Relaxed surfaces of Ti8C4Al (P63/mmc)

Miller indices refer to the conventional cell with roughly a = 3.1 Å, c = 42.5 Å. A slab's termination, or an adsorbate's site, needn't be the most stable one. Unless it was free, the lattice is the bulk crystal's, which may come from another functional.

A (0001) slab (2 Al, 8 C and 16 Ti atoms), relaxed in r2SCAN:
26
Lattice="3.0714 0 0 -1.5357 2.6599 0 0 0 54.7866" pbc="T T F"
Ti 0 1.773 7.382
C 1.536 0.887 8.465
Ti 0 0 9.646
Ti 1.536 0.887 12.175
C 0 0 13.317
Ti 0 1.773 14.456
Al 1.536 0.887 16.736
Ti 0 1.773 19.017
C 0 0 20.155
Ti 1.536 0.887 21.296
Ti 0 0 23.845
C 1.536 0.887 24.981
Ti 0 1.773 26.12
Ti 1.536 0.887 28.667
C 0 1.773 29.805
Ti 0 0 30.942
Ti 0 1.773 33.49
C 0 0 34.632
Ti 1.536 0.887 35.769
Al 0 1.773 38.051
Ti 1.536 0.887 40.331
C 0 0 41.469
Ti 0 1.773 42.612
Ti 0 0 45.14
C 0 1.773 46.321
Ti 1.536 0.887 47.405

A (10-10) slab (8 Al, 32 C and 64 Ti atoms), relaxed in r2SCAN:
104
Lattice="3.0714 0 0 0 42.6368 0 0 0 28.8863" pbc="T T F"
Al 1.536 31.978 7.944
Ti 0 29.718 8.548
Ti 0 34.237 8.548
C 1.536 28.514 9.219
C 1.536 35.441 9.219
Ti 1.536 24.788 9.352
Ti 1.536 39.167 9.352
C 0 23.567 9.932
C 0 40.388 9.932
Ti 0 1.358 10.173
Ti 0 19.96 10.173
Ti 0 27.421 10.151
Ti 0 36.534 10.151
Al 0 31.978 10.321
C 1.536 2.587 10.747
C 1.536 18.732 10.747
Ti 1.536 6.208 10.927
Ti 1.536 15.11 10.927
Ti 1.536 22.562 10.953
Ti 1.536 41.393 10.953
Ti 1.536 29.702 11.072
Ti 1.536 34.253 11.072
C 0 7.427 11.525
C 0 13.891 11.525
Ti 0 3.596 11.763
Ti 0 17.722 11.763
Ti 0 24.861 11.755
Ti 0 39.095 11.755
C 0 28.529 11.947
C 0 35.427 11.947
Ti 1.536 1.292 12.57
Ti 1.536 8.428 12.559
Ti 1.536 12.89 12.559
Ti 1.536 20.027 12.57
C 1.536 23.727 12.712
C 1.536 40.228 12.712
Ti 1.536 27.414 12.84
Ti 1.536 36.541 12.84
Al 1.536 31.978 12.856
Ti 0 6.113 13.319
Ti 0 15.206 13.319
C 0 2.423 13.526
C 0 18.896 13.526
Al 0 10.659 13.562
Ti 0 22.607 13.596
Ti 0 41.349 13.596
Ti 0 29.674 13.716
Ti 0 34.282 13.716
C 1.536 7.23 14.282
C 1.536 14.088 14.282
Ti 1.536 3.538 14.415
Ti 1.536 17.781 14.415
Ti 1.536 24.856 14.471
Ti 1.536 39.099 14.471
C 1.536 28.549 14.605
C 1.536 35.406 14.605
Ti 0 8.355 15.17
Ti 0 12.963 15.17
Ti 0 1.288 15.29
Ti 0 20.03 15.29
Al 0 31.978 15.324
C 0 23.741 15.36
C 0 40.214 15.36
Ti 0 27.431 15.567
Ti 0 36.524 15.567
Ti 1.536 6.096 16.046
Al 1.536 10.659 16.03
Ti 1.536 15.222 16.046
C 1.536 2.409 16.174
C 1.536 18.91 16.174
Ti 1.536 22.61 16.316
Ti 1.536 29.747 16.327
Ti 1.536 34.208 16.327
Ti 1.536 41.345 16.316
C 0 7.21 16.94
C 0 14.108 16.94
Ti 0 3.542 17.131
Ti 0 17.776 17.131
Ti 0 24.915 17.124
Ti 0 39.041 17.124
C 0 28.746 17.362
C 0 35.21 17.362
Ti 1.536 8.384 17.814
Ti 1.536 12.935 17.814
Ti 1.536 1.243 17.933
Ti 1.536 20.075 17.933
Ti 1.536 27.527 17.959
Ti 1.536 36.429 17.959
C 1.536 23.905 18.139
C 1.536 40.05 18.139
Al 0 10.659 18.566
Ti 0 6.103 18.736
Ti 0 15.215 18.736
Ti 0 22.677 18.714
Ti 0 41.279 18.714
C 0 2.249 18.954
C 0 19.07 18.954
Ti 1.536 3.47 19.534
Ti 1.536 17.848 19.534
C 1.536 7.196 19.668
C 1.536 14.122 19.668
Ti 0 8.4 20.338
Ti 0 12.918 20.338
Al 1.536 10.659 20.942

A (10-11) slab (8 Al, 32 C and 64 Ti atoms), relaxed in r2SCAN with the first 66 atoms held:
104
Lattice="3.0714 0 0 1.5357 42.7197 0 0 0 30.1862" pbc="T T F"
C 3.071 1.967 11.704
Ti 3.071 5.648 11.933
Ti 1.536 19.618 11.916
C 3.071 34.996 11.987
C 1.536 23.299 12.146
Ti 3.071 38.68 12.217
Ti 1.536 26.98 12.376
Ti 3.071 14.746 12.501
Ti 1.536 3.046 12.659
C 3.071 18.427 12.731
Al 1.536 31.529 12.66
C 1.536 6.73 12.889
Ti 1.536 36.078 12.943
Ti 3.071 22.108 12.96
C 1.536 39.759 13.173
C 1.536 13.553 13.315
Ti 3.071 0.721 13.403
Ti 3.071 29.199 13.403
Ti 1.536 17.237 13.545
Ti 3.071 33.749 13.686
Ti 3.071 7.811 13.845
Ti 1.536 24.323 13.987
Ti 3.071 12.362 14.129
Ti 3.071 40.84 14.129
C 1.536 28.007 14.217
C 1.536 1.801 14.358
Ti 1.536 5.482 14.588
Ti 3.071 19.452 14.571
C 1.536 34.83 14.642
C 3.071 23.134 14.801
Al 1.536 10.031 14.872
Ti 1.536 38.514 14.872
Ti 3.071 26.814 15.03
Ti 1.536 14.581 15.156
Ti 3.071 2.88 15.314
Al 3.071 31.363 15.314
C 1.536 18.261 15.385
C 3.071 6.565 15.544
Ti 1.536 21.942 15.615
Ti 3.071 35.913 15.598
C 3.071 39.593 15.828
C 3.071 13.387 15.97
Ti 1.536 0.555 16.057
Ti 1.536 29.033 16.057
Ti 3.071 17.072 16.199
Ti 1.536 33.584 16.341
Ti 1.536 7.645 16.5
Ti 3.071 24.157 16.641
Ti 1.536 12.196 16.784
Ti 1.536 40.674 16.784
C 3.071 27.842 16.871
C 3.071 1.636 17.013
Ti 3.071 5.316 17.243
Ti 1.536 19.287 17.226
C 3.071 34.664 17.297
Al 3.071 9.866 17.527
C 1.536 22.968 17.456
Ti 3.071 38.349 17.527
Ti 1.536 26.649 17.685
Ti 3.071 14.415 17.81
Ti 1.536 2.715 17.969
C 3.071 18.095 18.04
C 1.536 6.399 18.199
Ti 3.071 21.777 18.27
Ti 1.536 35.747 18.253
C 1.536 39.428 18.483
Al 1.536 31.786 7.754
Ti 3.071 29.491 8.257
Ti 3.071 34.019 8.507
C 1.536 28.247 8.882
C 1.536 35.166 9.266
Ti 3.071 27.133 9.789
Ti 1.536 38.844 9.767
Al 3.071 31.676 10.126
Ti 3.071 36.204 10.267
C 3.071 40.013 10.43
Ti 1.536 29.372 10.757
Ti 1.536 0.845 10.969
Ti 1.536 33.885 11.054
Ti 1.536 40.99 11.484
Ti 3.071 24.555 11.557
C 3.071 28.176 11.576
C 1.536 13.237 18.621
Ti 3.071 0.402 18.7
Ti 1.536 16.906 18.893
Ti 3.071 7.503 19.136
Ti 1.536 24.029 19.234
Ti 3.071 40.55 19.217
Ti 3.071 12.022 19.418
C 1.536 1.377 19.756
Ti 1.536 5.18 19.91
Ti 3.071 19.142 19.863
Al 1.536 9.715 20.061
C 3.071 22.945 20.173
Ti 3.071 2.543 20.422
Ti 1.536 14.239 20.474
Ti 1.536 21.702 20.704
C 1.536 18.053 20.802
C 3.071 6.21 20.917
C 3.071 13.091 21.343
Ti 3.071 16.815 21.333
Ti 1.536 7.353 21.679
Ti 1.536 11.862 21.957
Al 3.071 9.569 22.436

A (10-19) slab (10 Al, 40 C and 80 Ti atoms), relaxed in r2SCAN:
130
Lattice="3.0714 0 0 1.5357 48.8977 0 0 0 28.7485" pbc="T T F"
C 3.071 30.682 7.743
Ti 3.071 28.922 8.554
C 3.071 22.272 8.677
Ti 1.536 23.663 8.668
Ti 1.536 31.322 8.735
Ti 1.536 20.869 8.988
Al 3.071 25.963 9.126
Ti 3.071 34.063 9.186
C 3.071 40.988 9.159
C 3.071 16.318 9.314
Ti 1.536 17.733 9.396
Ti 1.536 36.325 9.495
Ti 1.536 14.94 9.653
C 1.536 29.484 9.812
Ti 3.071 39.175 9.856
C 3.071 10.398 10.006
Ti 1.536 11.814 10.086
Ti 1.536 41.57 10.174
Ti 1.536 9.019 10.341
C 1.536 34.551 10.527
Ti 3.071 44.263 10.649
C 3.071 4.467 10.673
Al 3.071 0.571 10.811
Ti 1.536 5.876 10.757
Ti 1.536 27.629 10.837
Ti 3.071 22.431 10.856
Ti 1.536 3.083 11.009
Ti 1.536 46.665 11.032
C 1.536 20.999 11.055
Ti 3.071 19.571 11.213
Ti 3.071 30.064 11.174
C 1.536 39.681 11.187
Al 1.536 24.788 11.3
Ti 3.071 16.508 11.489
Ti 1.536 32.724 11.554
C 1.536 15.069 11.729
Ti 3.071 35.148 11.815
Ti 3.071 13.651 11.904
C 1.536 44.854 11.963
Ti 3.071 10.584 12.183
C 3.071 28.217 12.161
Ti 1.536 37.82 12.191
C 1.536 9.141 12.413
Ti 3.071 40.245 12.541
Ti 3.071 7.721 12.586
Ti 3.071 4.646 12.853
C 3.071 33.308 12.87
Ti 1.536 42.983 12.925
Al 3.071 48.234 12.92
C 1.536 3.207 13.101
Ti 1.536 21.089 13.141
Ti 3.071 26.357 13.156
Ti 3.071 1.794 13.32
C 3.071 19.648 13.328
Ti 3.071 45.402 13.284
Ti 1.536 18.227 13.548
Al 3.071 23.503 13.542
Ti 1.536 28.792 13.481
C 3.071 38.39 13.517
Ti 1.536 15.169 13.82
Ti 3.071 31.464 13.913
C 3.071 13.74 14.033
Ti 1.536 12.309 14.243
Ti 1.536 33.89 14.194
C 3.071 43.52 14.266
Ti 1.536 9.241 14.506
C 1.536 26.928 14.482
Ti 3.071 36.559 14.554
C 3.071 7.811 14.716
Ti 1.536 38.985 14.836
Ti 1.536 6.381 14.929
Ti 1.536 3.323 15.2
C 1.536 32.059 15.232
Al 1.536 46.945 15.206
Ti 3.071 41.656 15.268
C 3.071 1.902 15.42
Ti 3.071 19.757 15.429
Ti 1.536 25.046 15.465
Ti 1.536 0.461 15.608
C 1.536 18.343 15.648
Ti 1.536 44.092 15.593
Al 1.536 22.214 15.828
Ti 3.071 27.465 15.823
Ti 3.071 16.904 15.896
C 1.536 37.14 15.879
Ti 3.071 13.83 16.163
Ti 1.536 30.203 16.208
C 1.536 12.409 16.335
Ti 3.071 10.967 16.566
Ti 3.071 32.628 16.558
C 1.536 42.231 16.587
Ti 3.071 7.9 16.844
C 3.071 25.594 16.786
Ti 1.536 35.3 16.933
C 1.536 6.481 17.02
Ti 3.071 37.724 17.195
Ti 3.071 5.043 17.259
Al 3.071 45.66 17.449
Ti 3.071 1.98 17.535
C 3.071 30.767 17.562
Ti 1.536 40.384 17.575
C 1.536 0.552 17.694
Ti 1.536 18.468 17.739
Ti 3.071 23.784 17.717
Al 3.071 20.98 17.938
Ti 3.071 42.819 17.911
Ti 1.536 48.017 17.893
Ti 1.536 15.674 17.992
C 3.071 17.083 18.076
Ti 1.536 26.185 18.1
C 3.071 35.897 18.221
Ti 1.536 12.531 18.408
Ti 3.071 28.878 18.575
Ti 1.536 9.736 18.662
C 3.071 11.153 18.742
Ti 1.536 31.273 18.892
C 3.071 40.965 18.937
Ti 1.536 6.61 19.095
Ti 3.071 34.123 19.254
Ti 1.536 3.818 19.352
C 3.071 5.232 19.435
C 1.536 29.461 19.59
Ti 1.536 36.385 19.562
Al 1.536 44.485 19.623
Ti 1.536 0.682 19.76
Ti 3.071 39.126 20.013
Ti 3.071 46.785 20.08
C 1.536 48.176 20.072
Ti 1.536 41.526 20.194
C 1.536 39.767 21.006

A (1 0 -1 12) slab (10 Al, 40 C and 80 Ti atoms), relaxed in r2SCAN:
130
Lattice="3.0714 0 0 0 53.2609 0 0 0 25.3506" pbc="T T F"
C 1.536 18.545 7.422
Ti 0 17.181 7.54
C 1.536 24.593 7.471
C 1.536 50.503 7.53
Ti 0 23.153 7.621
Ti 0 25.978 7.613
Ti 0 19.961 7.711
Ti 0 36.773 7.718
C 0 44.352 7.682
Ti 1.536 39.216 7.993
Ti 1.536 31.171 8.064
Ti 1.536 48.709 8.17
Al 1.536 28.25 8.304
Ti 0 42.51 8.278
Ti 0 33.553 8.513
Ti 0 51.135 8.56
Ti 1.536 44.927 8.706
Al 0 0.846 8.895
C 1.536 37.401 8.932
C 0 4.782 9.262
Ti 1.536 3.352 9.403
C 0 10.896 9.367
C 0 31.661 9.363
Ti 1.536 6.17 9.536
Ti 1.536 9.472 9.504
C 0 49.162 9.479
Ti 1.536 12.298 9.606
Ti 1.536 15.488 9.639
C 0 16.91 9.585
Ti 1.536 18.404 9.604
C 1.536 42.931 9.601
Ti 1.536 21.601 9.659
C 0 23.05 9.686
Ti 1.536 24.495 9.655
Ti 1.536 35.558 9.956
Ti 0 29.737 10.205
Ti 0 38.016 10.226
Al 0 26.82 10.329
Ti 0 47.2 10.287
Ti 1.536 40.927 10.385
Ti 1.536 32.141 10.735
Al 1.536 52.559 10.77
Ti 1.536 49.612 10.885
Ti 0 43.337 11.01
C 0 36.175 11.288
Ti 0 4.654 11.443
Ti 0 1.748 11.507
C 1.536 3.185 11.489
Ti 0 7.859 11.525
Ti 0 10.771 11.542
C 1.536 9.308 11.567
C 1.536 30.177 11.586
C 1.536 47.647 11.642
Ti 0 13.876 11.699
C 1.536 15.341 11.723
Ti 0 16.782 11.696
Ti 0 19.967 11.768
C 1.536 21.414 11.76
Ti 0 22.876 11.761
C 0 41.378 11.77
Ti 0 34.293 12.242
Ti 1.536 28.175 12.332
Al 1.536 25.268 12.426
Ti 1.536 45.657 12.388
Ti 1.536 36.712 12.594
Ti 0 39.522 12.757
Al 0 50.966 12.925
Ti 0 30.577 12.963
Ti 0 48.06 13.019
Ti 1.536 41.941 13.109
Ti 1.536 0.097 13.589
C 0 1.559 13.59
Ti 1.536 3.006 13.582
C 0 7.632 13.628
C 1.536 34.856 13.581
Ti 1.536 6.191 13.655
Ti 1.536 9.097 13.652
C 0 28.587 13.708
Ti 1.536 12.202 13.808
C 0 13.665 13.784
Ti 1.536 15.114 13.826
Ti 1.536 21.225 13.844
C 0 46.057 13.764
Ti 1.536 18.319 13.908
C 0 19.788 13.862
C 1.536 40.059 14.063
Ti 1.536 32.897 14.341
Ti 0 26.622 14.465
Al 0 23.675 14.581
Ti 0 44.093 14.615
Ti 0 35.307 14.965
Al 1.536 49.414 15.021
Ti 1.536 29.034 15.064
Ti 1.536 38.218 15.125
Ti 1.536 46.497 15.146
Ti 0 40.676 15.394
Ti 0 1.372 15.692
Ti 0 4.57 15.747
Ti 0 7.485 15.712
Ti 0 10.675 15.745
C 0 33.303 15.75
Ti 0 51.739 15.695
C 1.536 53.184 15.664
C 1.536 6.063 15.766
Ti 0 13.501 15.847
Ti 0 16.803 15.814
Ti 0 19.621 15.948
C 1.536 27.073 15.872
C 1.536 12.077 15.984
C 1.536 44.573 15.988
C 1.536 18.191 16.088
C 0 38.833 16.419
Al 1.536 22.127 16.456
Ti 0 31.307 16.645
Ti 1.536 25.099 16.791
Ti 1.536 42.682 16.837
Al 0 47.984 17.046
Ti 1.536 33.724 17.073
Ti 0 27.525 17.181
Ti 0 45.063 17.287
Ti 0 37.018 17.358
Ti 1.536 3.012 17.639
Ti 1.536 39.461 17.632
C 1.536 31.882 17.669
Ti 1.536 50.256 17.738
Ti 1.536 53.081 17.729
Ti 1.536 5.793 17.811
C 0 25.731 17.82
C 0 4.428 17.929
C 0 51.641 17.879

A (1 0 -1 10) slab (10 Al, 40 C and 80 Ti atoms), relaxed in r2SCAN with the first 50 atoms held:
130
Lattice="3.0714 0 0 0 50.2535 0 0 0 25.3882" pbc="T T F"
Ti 0 4.238 10.658
C 1.536 19.325 10.664
Al 1.536 9.513 10.813
Ti 0 17.891 10.815
Ti 1.536 43.018 10.815
Ti 0 14.788 10.969
C 1.536 49.955 10.962
Ti 1.536 6.64 11.111
C 1.536 13.351 11.118
C 0 38.478 11.118
Ti 0 11.916 11.268
Ti 0 45.417 11.267
Ti 1.536 31.298 11.864
Ti 1.536 48.05 11.865
C 1.536 4.736 12.013
C 0 29.863 12.013
Ti 0 36.574 12.02
Ti 1.536 28.426 12.162
C 0 43.513 12.169
Ti 0 0.196 12.316
Ti 1.536 25.323 12.316
Al 0 33.701 12.318
C 0 23.889 12.467
Ti 1.536 38.976 12.474
Ti 1.536 22.454 12.617
Ti 1.536 19.352 12.771
Ti 1.536 2.83 12.914
C 0 17.917 12.921
Al 0 8.105 13.07
Ti 1.536 16.483 13.072
Ti 0 41.61 13.072
Ti 1.536 13.38 13.226
C 0 48.547 13.219
Ti 0 5.232 13.368
C 0 11.943 13.375
C 1.536 37.07 13.375
Ti 1.536 10.509 13.525
Ti 1.536 44.009 13.524
Ti 0 29.89 14.12
Ti 0 46.642 14.121
C 0 3.328 14.27
C 1.536 28.455 14.27
Ti 1.536 35.166 14.277
Ti 0 27.018 14.419
C 1.536 42.105 14.426
Ti 0 23.915 14.573
Al 1.536 32.293 14.575
Ti 1.536 49.042 14.573
C 1.536 22.481 14.724
Ti 0 37.568 14.731
Ti 1.536 0.518 7.445
C 0 32.656 7.437
Ti 1.536 34.05 7.476
Ti 0 39.32 7.566
Ti 0 2.808 7.702
C 1.536 7.312 7.691
Ti 1.536 31.24 7.702
C 0 46.19 7.809
C 0 26.664 7.868
Ti 1.536 41.65 7.935
Ti 1.536 28.076 8.008
Al 0 36.361 7.978
Ti 1.536 25.272 8.148
C 0 20.688 8.326
Ti 1.536 5.542 8.404
Ti 1.536 22.103 8.467
Ti 0 44.408 8.548
Ti 1.536 19.296 8.598
C 0 1.026 8.714
Ti 0 7.985 8.684
Al 0 10.856 8.748
C 0 14.733 8.773
C 1.536 39.823 8.849
Ti 1.536 46.834 8.785
Ti 1.536 16.13 8.918
Ti 1.536 13.328 9.033
Ti 0 32.73 9.622
Ti 0 49.427 9.645
C 0 6.103 9.749
C 1.536 31.289 9.772
Ti 1.536 37.957 9.777
Ti 0 29.855 9.883
C 1.536 44.927 9.892
Ti 1.536 1.605 10.032
Ti 0 26.766 10.049
Al 1.536 35.085 10.118
C 1.536 25.317 10.224
Ti 0 40.387 10.184
Ti 0 23.889 10.338
Ti 0 20.779 10.507
Ti 0 21.027 14.881
Ti 0 17.917 15.05
Ti 0 1.419 15.204
C 1.536 16.489 15.164
Al 1.536 6.721 15.27
Ti 0 15.04 15.34
Ti 1.536 40.201 15.356
Ti 0 11.951 15.505
C 1.536 47.132 15.496
Ti 1.536 3.849 15.611
C 1.536 10.517 15.616
C 0 35.703 15.639
Ti 0 42.633 15.743
Ti 0 9.076 15.766
Ti 1.536 28.478 16.355
C 1.536 1.983 16.54
Ti 1.536 25.676 16.471
C 0 27.073 16.616
Al 0 30.95 16.641
Ti 1.536 45.226 16.603
Ti 0 33.821 16.704
C 0 40.78 16.674
Ti 1.536 22.51 16.791
Ti 0 47.652 16.841
Ti 1.536 19.703 16.921
Ti 1.536 36.264 16.984
C 0 21.118 17.062
Ti 1.536 16.534 17.24
Al 0 5.445 17.41
Ti 1.536 13.73 17.38
Ti 1.536 0.156 17.453
C 0 15.142 17.52
C 0 45.87 17.58
Ti 1.536 10.566 17.686
C 1.536 34.494 17.698
Ti 0 38.998 17.686
Ti 0 2.486 17.822
Ti 1.536 7.756 17.913
Ti 1.536 41.288 17.943
C 0 9.15 17.951

A (1 0 -1 12) slab (10 Al, 40 C and 80 Ti atoms), relaxed in r2SCAN with the first 52 atoms held:
130
Lattice="3.0714 0 0 0 53.2609 0 0 0 25.266" pbc="T T F"
Ti 1.536 9.827 10.738
C 0 11.269 10.71
Ti 1.536 12.713 10.684
Ti 1.536 18.702 10.737
C 0 37.9 10.71
Ti 1.536 15.818 10.793
C 0 17.259 10.765
Ti 1.536 21.806 10.846
C 0 23.249 10.818
Ti 1.536 24.69 10.79
Ti 1.536 30.682 10.845
Ti 1.536 42.449 10.793
Ti 1.536 51.32 10.79
C 0 2.609 10.872
Ti 1.536 27.795 10.899
C 0 29.239 10.872
Ti 0 35.926 11.448
Ti 0 44.801 11.447
Al 0 33.038 11.501
C 1.536 49.348 11.528
Ti 0 0.633 11.609
Ti 1.536 38.281 12.104
Al 1.536 5.876 12.211
C 0 42.827 12.184
Ti 1.536 2.988 12.264
Ti 1.536 47.374 12.265
C 1.536 9.675 12.84
Ti 0 11.119 12.813
C 1.536 36.305 12.84
Ti 0 8.233 12.868
Ti 0 14.224 12.923
C 1.536 15.665 12.894
Ti 0 17.108 12.866
C 1.536 21.655 12.948
Ti 0 23.096 12.919
Ti 0 40.855 12.923
Ti 0 49.726 12.919
C 1.536 1.015 13.002
Ti 0 20.212 12.975
Ti 0 26.201 13.028
C 1.536 27.645 13.002
Ti 0 29.087 12.974
Al 1.536 31.444 13.631
Ti 1.536 34.332 13.577
Ti 1.536 43.207 13.576
C 0 47.754 13.657
Ti 1.536 52.3 13.738
Ti 0 36.687 14.233
Al 0 4.282 14.34
C 1.536 41.233 14.314
Ti 0 1.394 14.394
Ti 0 45.78 14.395
Ti 0 3.686 7.439
Ti 1.536 6.037 7.982
Ti 1.536 41.316 7.968
C 0 45.777 8.032
Al 1.536 8.9 8.112
Ti 1.536 50.53 8.102
C 1.536 12.826 8.49
Ti 0 11.407 8.629
C 1.536 18.807 8.554
C 1.536 24.794 8.606
Ti 0 52.847 8.575
C 1.536 4.122 8.736
Ti 0 17.395 8.702
C 1.536 30.797 8.665
C 1.536 39.508 8.691
Ti 0 43.944 8.653
Ti 0 14.213 8.754
Ti 0 20.202 8.814
Ti 0 23.381 8.756
Ti 0 29.362 8.811
Ti 0 32.186 8.813
Ti 0 26.187 8.869
Ti 1.536 46.371 9.047
Ti 1.536 37.564 9.384
C 0 50.934 9.403
Ti 1.536 2.169 9.511
Al 1.536 34.473 9.493
Al 0 7.418 10.048
Ti 0 39.903 9.97
C 1.536 44.421 10.043
Ti 0 4.566 10.11
Ti 0 48.966 10.153
Ti 1.536 6.615 14.985
C 0 8.062 14.95
Ti 1.536 9.502 14.96
C 0 14.053 15.009
Ti 1.536 15.485 15.015
C 0 34.717 14.997
Ti 1.536 48.18 15.008
Ti 1.536 12.595 15.06
Ti 1.536 18.588 15.111
C 0 20.049 15.065
Ti 1.536 21.482 15.073
C 0 26.057 15.128
Ti 1.536 27.49 15.089
Ti 1.536 39.262 15.067
Ti 1.536 24.598 15.191
C 0 52.656 15.164
Al 0 29.884 15.733
Ti 0 32.711 15.694
Ti 0 41.647 15.677
C 1.536 46.212 15.819
Ti 0 50.697 16.158
Al 1.536 2.856 16.327
Ti 1.536 35.037 16.374
C 0 39.713 16.438
Ti 1.536 53.105 16.474
Ti 1.536 44.24 16.784
Ti 0 5.126 17.026
Ti 0 7.945 17.018
Ti 0 11.115 16.982
Ti 0 17.102 17.034
C 1.536 33.09 16.991
Ti 0 13.92 17.081
Ti 0 19.911 17.135
Ti 0 23.114 17.109
Ti 0 46.656 17.114
C 1.536 6.511 17.166
C 1.536 12.509 17.242
Ti 0 25.924 17.217
Ti 0 37.806 17.215
C 1.536 51.308 17.168
C 1.536 18.5 17.292
C 1.536 24.506 17.375
Al 1.536 28.467 17.713
Ti 1.536 31.291 17.691
Ti 1.536 40.055 17.755
C 0 44.861 17.792

A (10-18) slab (10 Al, 40 C and 80 Ti atoms), relaxed in r2SCAN:
130
Lattice="3.0714 0 0 0 47.652 0 0 0 28.3073" pbc="T T F"
C 0 31.533 7.719
C 1.536 12.432 8.535
Ti 0 13.788 8.523
Ti 0 29.811 8.607
Ti 1.536 32.218 8.681
C 0 41.891 8.693
Ti 0 11.077 9.026
C 0 23.157 9.048
Ti 1.536 24.547 8.972
Ti 0 34.981 9.017
Ti 1.536 37.254 9.229
Al 0 26.871 9.314
Ti 1.536 21.77 9.429
Ti 0 40.11 9.47
C 1.536 6.625 9.62
Ti 0 8.032 9.625
Ti 1.536 42.515 9.682
C 1.536 30.427 9.837
Al 1.536 2.754 9.952
Ti 0 5.262 10.03
C 0 17.256 9.977
Ti 1.536 18.659 10.001
Ti 0 45.206 10.038
Ti 1.536 15.882 10.345
C 1.536 35.525 10.335
Ti 1.536 47.621 10.307
Ti 1.536 12.821 10.709
C 1.536 40.674 10.778
Ti 1.536 28.621 10.945
C 0 11.395 11.08
Ti 0 23.423 11.215
Ti 0 31.07 11.171
Ti 1.536 9.984 11.34
C 1.536 45.858 11.325
Ti 1.536 33.744 11.441
C 1.536 22.002 11.485
Al 1.536 25.802 11.541
Ti 0 36.18 11.596
Ti 0 20.581 11.714
Ti 1.536 6.928 11.789
Ti 1.536 38.862 11.865
Al 0 1.63 12.118
C 0 5.505 12.112
Ti 0 41.3 12.105
Ti 0 17.495 12.163
C 0 29.27 12.24
Ti 1.536 4.104 12.399
Ti 1.536 44.039 12.38
C 1.536 16.057 12.451
Ti 0 46.473 12.617
Ti 0 14.668 12.743
C 0 34.388 12.729
Ti 0 11.619 13.15
C 0 39.491 13.164
Ti 0 27.458 13.319
C 1.536 10.199 13.456
Ti 1.536 29.907 13.531
Ti 1.536 22.195 13.561
C 0 44.644 13.691
Ti 0 8.79 13.764
C 0 20.765 13.819
Al 0 24.627 13.845
Ti 0 32.591 13.852
Ti 1.536 35.028 14.027
Ti 1.536 19.355 14.106
Ti 0 5.728 14.201
Ti 0 37.708 14.28
Al 1.536 0.456 14.462
C 1.536 4.319 14.488
Ti 1.536 16.293 14.543
Ti 1.536 40.144 14.455
C 1.536 28.091 14.616
Ti 0 2.888 14.746
Ti 0 42.829 14.776
C 0 14.884 14.851
Ti 1.536 45.277 14.989
C 1.536 33.244 15.143
Ti 1.536 13.465 15.157
Ti 1.536 10.415 15.564
C 1.536 38.348 15.578
Ti 1.536 26.263 15.691
C 0 9.026 15.856
Ti 0 20.979 15.909
Ti 0 28.696 15.928
Ti 1.536 7.588 16.144
C 1.536 43.466 16.068
C 1.536 19.578 16.196
Al 1.536 23.453 16.189
Ti 1.536 31.436 16.202
Ti 0 33.874 16.442
Ti 0 18.155 16.518
Ti 1.536 4.503 16.593
Ti 1.536 36.556 16.711
C 0 3.082 16.823
Al 0 46.934 16.766
Ti 0 38.991 16.867
Ti 0 15.1 16.967
C 0 26.877 16.982
Ti 1.536 1.66 17.092
Ti 1.536 41.665 17.136
C 1.536 13.688 17.227
Ti 0 44.115 17.362
C 0 32.061 17.529
Ti 0 12.262 17.598
Ti 0 9.201 17.963
Ti 0 25.115 18.001
C 0 37.21 17.972
Ti 0 6.425 18.306
C 1.536 7.828 18.33
Ti 1.536 19.821 18.278
Ti 1.536 27.53 18.269
Al 0 22.33 18.355
C 0 42.308 18.47
Ti 0 30.22 18.625
Ti 1.536 17.051 18.683
C 0 18.459 18.688
Ti 1.536 32.626 18.837
Ti 0 3.313 18.879
Al 1.536 45.864 18.994
Ti 0 35.481 19.079
Ti 0 0.536 19.336
C 1.536 1.926 19.26
Ti 1.536 14.006 19.282
Ti 1.536 37.754 19.29
C 1.536 30.845 19.614
Ti 0 40.518 19.626
Ti 1.536 42.925 19.701
Ti 1.536 11.296 19.784
C 0 12.651 19.772
C 1.536 41.202 20.589
